Relaxed structures from a DFT study of an ordered alloy with B on 1 of 8 Si sites in Si (Fd-3m); neutral Si7B cell of symmetry P-43m, in tension along [111]

They can include metastable forms, forms that only their symmetry keeps from distorting, and reference structures, such as a clean host or a free molecule. Many lattices were held, and may come from another functional.

The crystal with its guest (Si7B), relaxed in r2SCAN with its tensile strain held at 1% and its other strains free:
{"group": "R3m", "cell": {"a": 7.393, "c": 9.168}, "sites": [["B", "3a", 0, 0, 0.0005], ["Si", "3a", 0, 0, 0.2266], ["Si", "9b", 0, 0.5, 0.0009], ["Si", "9b", 0.1816, 0.3632, 0.59]]}

The crystal with its guest (Si7B), relaxed in r2SCAN with its tensile strain held at 2.5% and its other strains free:
{"group": "R3m", "cell": {"a": 7.365, "c": 9.304}, "sites": [["B", "3a", 0, 0, 0.0011], ["Si", "3a", 0, 0, 0.2253], ["Si", "9b", 0, 0.5, 0.0022], ["Si", "9b", 0.1815, 0.363, 0.589]]}

The crystal with its guest (Si7B), relaxed in r2SCAN with its tensile strain held at 5% and its other strains free:
{"group": "R3m", "cell": {"a": 7.314, "c": 9.531}, "sites": [["B", "3a", 0, 0, 0.0024], ["Si", "3a", 0, 0, 0.2233], ["Si", "9b", 0.1668, 0.3337, 0.3378], ["Si", "9b", 0.1815, 0.363, 0.587]]}

The crystal with its guest (Si7B), relaxed in r2SCAN with its tensile strain held at 7.5% and its other strains free:
{"group": "R3m", "cell": {"a": 7.281, "c": 9.758}, "sites": [["B", "3a", 0, 0, 0.0022], ["Si", "3a", 0, 0, 0.2222], ["Si", "9b", 0.0001, 0.5001, 0.0057], ["Si", "9b", 0.1813, 0.3626, 0.5862]]}

The crystal with its guest (Si7B), relaxed in r2SCAN with its tensile strain held at 10% and its other strains free:
{"group": "R3m", "cell": {"a": 7.255, "c": 9.985}, "sites": [["B", "3a", 0, 0, 0.0014], ["Si", "3a", 0, 0, 0.2215], ["Si", "9b", 0.0006, 0.5003, 0.0065], ["Si", "9b", 0.1809, 0.3619, 0.5858]]}

The crystal with its guest (Si7B), relaxed in r2SCAN with its tensile strain held at 12.5% and its other strains free:
{"group": "R3m", "cell": {"a": 7.235, "c": 10.212}, "sites": [["B", "3a", 0, 0, 0.0003], ["Si", "3a", 0, 0, 0.2217], ["Si", "9b", 0.0011, 0.5005, 0.0071], ["Si", "9b", 0.1806, 0.3613, 0.5856]]}

The crystal with its guest (Si7B), relaxed in r2SCAN with its tensile strain held at 15% and its other strains free:
{"group": "R3m", "cell": {"a": 7.223, "c": 10.438}, "sites": [["B", "3a", 0, 0, 0.9979], ["Si", "3a", 0, 0, 0.2224], ["Si", "9b", 0.0017, 0.5008, 0.0074], ["Si", "9b", 0.1803, 0.3605, 0.5858]]}

The crystal with its guest (Si7B), relaxed in r2SCAN with its tensile strain held at 20% and its other strains free:
{"group": "R3m", "cell": {"a": 7.213, "c": 10.892}, "sites": [["B", "3a", 0, 0, 0.9802], ["Si", "3a", 0, 0, 0.2314], ["Si", "9b", 0.0032, 0.5016, 0.0102], ["Si", "9b", 0.1782, 0.3564, 0.5859]]}

The crystal with its guest (Si7B), relaxed in r2SCAN with its tensile strain held at 18.75% and its other strains free:
{"group": "R3m", "cell": {"a": 7.214, "c": 10.779}, "sites": [["B", "3a", 0, 0, 0.9883], ["Si", "3a", 0, 0, 0.2271], ["Si", "9b", 0.0028, 0.5014, 0.0088], ["Si", "9b", 0.1791, 0.3582, 0.5861]]}

The crystal with its guest (Si7B), relaxed in r2SCAN with its tensile strain held at 19.69% and its other strains free:
{"group": "R3m", "cell": {"a": 7.213, "c": 10.864}, "sites": [["B", "3a", 0, 0, 0.9839], ["Si", "3a", 0, 0, 0.2295], ["Si", "9b", 0.0029, 0.5015, 0.0096], ["Si", "9b", 0.1785, 0.3569, 0.5859]]}

The crystal with its guest (Si7B), relaxed in r2SCAN with its tensile strain held at 19.38% and its other strains free:
{"group": "R3m", "cell": {"a": 7.214, "c": 10.836}, "sites": [["B", "3a", 0, 0, 0.9843], ["Si", "3a", 0, 0, 0.2294], ["Si", "9b", 0.0029, 0.5015, 0.0094], ["Si", "9b", 0.1787, 0.3574, 0.586]]}

The crystal with its guest (Si7B), relaxed in r2SCAN with its tensile strain held at 17.5% and its other strains free:
{"group": "R3m", "cell": {"a": 7.217, "c": 10.665}, "sites": [["B", "3a", 0, 0, 0.9925], ["Si", "3a", 0, 0, 0.2249], ["Si", "9b", 0.0023, 0.5012, 0.0081], ["Si", "9b", 0.1796, 0.3593, 0.5861]]}

The crystal with its guest (Si7B), relaxed in r2SCAN with its tensile strain held at 18.23% and its other strains free:
{"group": "R3m", "cell": {"a": 7.216, "c": 10.732}, "sites": [["B", "3a", 0, 0, 0.9898], ["Si", "3a", 0, 0, 0.2263], ["Si", "9b", 0.0025, 0.5013, 0.0085], ["Si", "9b", 0.1793, 0.3587, 0.5861]]}

The crystal with its guest (Si7B), relaxed in PBEsol with its tensile strain held at 1% and its other strains free:
{"group": "R3m", "cell": {"a": 7.377, "c": 9.151}, "sites": [["B", "3a", 0, 0, 0.0006], ["Si", "3a", 0, 0, 0.2255], ["Si", "9b", 0, 0.5, 0.001], ["Si", "9b", 0.1823, 0.3646, 0.5903]]}

The crystal with its guest (Si7B), relaxed in PBEsol with its tensile strain held at 2.5% and its other strains free:
{"group": "R3m", "cell": {"a": 7.345, "c": 9.287}, "sites": [["B", "3a", 0, 0, 0.0014], ["Si", "3a", 0, 0, 0.2241], ["Si", "9b", 0.1667, 0.3334, 0.3358], ["Si", "9b", 0.1823, 0.3645, 0.589]]}

The crystal with its guest (Si7B), relaxed in PBEsol with its tensile strain held at 5% and its other strains free:
{"group": "R3m", "cell": {"a": 7.29, "c": 9.514}, "sites": [["B", "3a", 0, 0, 0.0029], ["Si", "3a", 0, 0, 0.2222], ["Si", "9b", 0.1669, 0.3338, 0.338], ["Si", "9b", 0.1823, 0.3646, 0.587]]}

The crystal with its guest (Si7B), relaxed in PBEsol with its tensile strain held at 7.5% and its other strains free:
{"group": "R3m", "cell": {"a": 7.252, "c": 9.74}, "sites": [["B", "3a", 0, 0, 0.003], ["Si", "3a", 0, 0, 0.2209], ["Si", "9b", 0.1667, 0.3334, 0.3393], ["Si", "9b", 0.1821, 0.3643, 0.5861]]}

The crystal with its guest (Si7B), relaxed in PBEsol with its tensile strain held at 10% and its other strains free:
{"group": "R3m", "cell": {"a": 7.222, "c": 9.967}, "sites": [["B", "3a", 0, 0, 0.0024], ["Si", "3a", 0, 0, 0.2199], ["Si", "9b", 0.0006, 0.5003, 0.0069], ["Si", "9b", 0.1818, 0.3636, 0.5857]]}

The crystal with its guest (Si7B), relaxed in PBEsol with its tensile strain held at 12.5% and its other strains free:
{"group": "R3m", "cell": {"a": 7.199, "c": 10.193}, "sites": [["B", "3a", 0, 0, 0.0016], ["Si", "3a", 0, 0, 0.2195], ["Si", "9b", 0.0013, 0.5007, 0.0075], ["Si", "9b", 0.1814, 0.3628, 0.5855]]}

The crystal with its guest (Si7B), relaxed in PBEsol with its tensile strain held at 15% and its other strains free:
{"group": "R3m", "cell": {"a": 7.182, "c": 10.42}, "sites": [["B", "3a", 0, 0, 0.9998], ["Si", "3a", 0, 0, 0.2193], ["Si", "9b", 0.0022, 0.5011, 0.008], ["Si", "9b", 0.181, 0.3619, 0.5857]]}

The crystal with its guest (Si7B), relaxed in PBEsol with its tensile strain held at 17.5% and its other strains free:
{"group": "R3m", "cell": {"a": 7.172, "c": 10.646}, "sites": [["B", "3a", 0, 0, 0.9974], ["Si", "3a", 0, 0, 0.2199], ["Si", "9b", 0.0032, 0.5016, 0.0081], ["Si", "9b", 0.1806, 0.3612, 0.5861]]}

The crystal with its guest (Si7B), relaxed in PBEsol with its tensile strain held at 22.5% and its other strains free:
{"group": "R3m", "cell": {"a": 7.15, "c": 11.099}, "sites": [["B", "3a", 0, 0, 0.9711], ["Si", "3a", 0, 0, 0.2325], ["Si", "9b", 0.0057, 0.5029, 0.0131], ["Si", "9b", 0.1769, 0.3539, 0.5857]]}

The crystal with its guest (Si7B), relaxed in PBEsol with its tensile strain held at 20% and its other strains free:
{"group": "R3m", "cell": {"a": 7.148, "c": 10.873}, "sites": [["B", "3a", 0, 0, 0.9911], ["Si", "3a", 0, 0, 0.2215], ["Si", "9b", 0.005, 0.5025, 0.0094], ["Si", "9b", 0.1798, 0.3595, 0.5864]]}

The crystal with its guest (Si7B), relaxed in PBEsol with its tensile strain held at 21.88% and its other strains free:
{"group": "R3m", "cell": {"a": 7.145, "c": 11.043}, "sites": [["B", "3a", 0, 0, 0.987], ["Si", "3a", 0, 0, 0.2232], ["Si", "9b", 0.006, 0.503, 0.0095], ["Si", "9b", 0.1791, 0.3583, 0.5871]]}

The crystal with its guest (Si7B), relaxed in PBEsol with its tensile strain held at 21.25% and its other strains free:
{"group": "R3m", "cell": {"a": 7.15, "c": 10.986}, "sites": [["B", "3a", 0, 0, 0.9847], ["Si", "3a", 0, 0, 0.2253], ["Si", "9b", 0.0052, 0.5026, 0.0104], ["Si", "9b", 0.1788, 0.3577, 0.5863]]}

The crystal with its guest (Si7B), relaxed in PBEsol with its tensile strain held at 19.19% and its other strains free:
{"group": "R3m", "cell": {"a": 7.157, "c": 10.799}, "sites": [["B", "3a", 0, 0, 0.993], ["Si", "3a", 0, 0, 0.2211], ["Si", "9b", 0.0042, 0.5021, 0.009], ["Si", "9b", 0.18, 0.3599, 0.5863]]}

The crystal with its guest (Si7B), relaxed in RPBE with its tensile strain held at 1% and its other strains free:
{"group": "R3m", "cell": {"a": 7.464, "c": 9.256}, "sites": [["B", "3a", 0, 0, 0.0005], ["Si", "3a", 0, 0, 0.2263], ["Si", "9b", 0.1667, 0.3333, 0.3343], ["Si", "9b", 0.1818, 0.3637, 0.5901]]}

The crystal with its guest (Si7B), relaxed in RPBE with its tensile strain held at 2.5% and its other strains free:
{"group": "R3m", "cell": {"a": 7.436, "c": 9.394}, "sites": [["B", "3a", 0, 0, 0.0012], ["Si", "3a", 0, 0, 0.225], ["Si", "9b", 0.1667, 0.3334, 0.3356], ["Si", "9b", 0.1818, 0.3635, 0.589]]}

The crystal with its guest (Si7B), relaxed in RPBE with its tensile strain held at 5% and its other strains free:
{"group": "R3m", "cell": {"a": 7.387, "c": 9.623}, "sites": [["B", "3a", 0, 0, 0.0024], ["Si", "3a", 0, 0, 0.2232], ["Si", "9b", 0.1669, 0.3338, 0.3376], ["Si", "9b", 0.1818, 0.3636, 0.5872]]}

The crystal with its guest (Si7B), relaxed in RPBE with its tensile strain held at 7.5% and its other strains free:
{"group": "R3m", "cell": {"a": 7.352, "c": 9.852}, "sites": [["B", "3a", 0, 0, 0.0023], ["Si", "3a", 0, 0, 0.222], ["Si", "9b", 0.1668, 0.3336, 0.3389], ["Si", "9b", 0.1816, 0.3632, 0.5863]]}

The crystal with its guest (Si7B), relaxed in RPBE with its tensile strain held at 10% and its other strains free:
{"group": "R3m", "cell": {"a": 7.327, "c": 10.081}, "sites": [["B", "3a", 0, 0, 0.0015], ["Si", "3a", 0, 0, 0.2213], ["Si", "9b", 0.0003, 0.5001, 0.0064], ["Si", "9b", 0.1813, 0.3626, 0.586]]}

The crystal with its guest (Si7B), relaxed in RPBE with its tensile strain held at 12.5% and its other strains free:
{"group": "R3m", "cell": {"a": 7.308, "c": 10.31}, "sites": [["B", "3a", 0, 0, 0.0003], ["Si", "3a", 0, 0, 0.2214], ["Si", "9b", 0.0008, 0.5004, 0.0069], ["Si", "9b", 0.181, 0.362, 0.5859]]}

The crystal with its guest (Si7B), relaxed in RPBE with its tensile strain held at 15% and its other strains free:
{"group": "R3m", "cell": {"a": 7.296, "c": 10.539}, "sites": [["B", "3a", 0, 0, 0.9979], ["Si", "3a", 0, 0, 0.222], ["Si", "9b", 0.0015, 0.5007, 0.0072], ["Si", "9b", 0.1806, 0.3613, 0.5861]]}

The crystal with its guest (Si7B), relaxed in RPBE with its tensile strain held at 20% and its other strains free:
{"group": "R3m", "cell": {"a": 7.288, "c": 10.998}, "sites": [["B", "3a", 0, 0, 0.9793], ["Si", "3a", 0, 0, 0.2318], ["Si", "9b", 0.0031, 0.5016, 0.0102], ["Si", "9b", 0.1785, 0.3569, 0.5861]]}

The crystal with its guest (Si7B), relaxed in RPBE with its tensile strain held at 19.38% and its other strains free:
{"group": "R3m", "cell": {"a": 7.288, "c": 10.941}, "sites": [["B", "3a", 0, 0, 0.9886], ["Si", "3a", 0, 0, 0.2262], ["Si", "9b", 0.0031, 0.5015, 0.0081], ["Si", "9b", 0.1796, 0.3592, 0.587]]}

The crystal with its guest (Si7B), relaxed in RPBE with its tensile strain held at 18.75% and its other strains free:
{"group": "R3m", "cell": {"a": 7.288, "c": 10.883}, "sites": [["B", "3a", 0, 0, 0.9881], ["Si", "3a", 0, 0, 0.2269], ["Si", "9b", 0.0027, 0.5013, 0.0086], ["Si", "9b", 0.1794, 0.3589, 0.5864]]}

The crystal with its guest (Si7B), relaxed in RPBE with its tensile strain held at 19.69% and its other strains free:
{"group": "R3m", "cell": {"a": 7.286, "c": 10.969}, "sites": [["B", "3a", 0, 0, 0.984], ["Si", "3a", 0, 0, 0.2291], ["Si", "9b", 0.0027, 0.5014, 0.0094], ["Si", "9b", 0.1788, 0.3577, 0.5862]]}

The crystal with its guest (Si7B), relaxed in RPBE with its tensile strain held at 17.5% and its other strains free:
{"group": "R3m", "cell": {"a": 7.292, "c": 10.769}, "sites": [["B", "3a", 0, 0, 0.9926], ["Si", "3a", 0, 0, 0.2245], ["Si", "9b", 0.0022, 0.5011, 0.0079], ["Si", "9b", 0.1799, 0.3599, 0.5864]]}
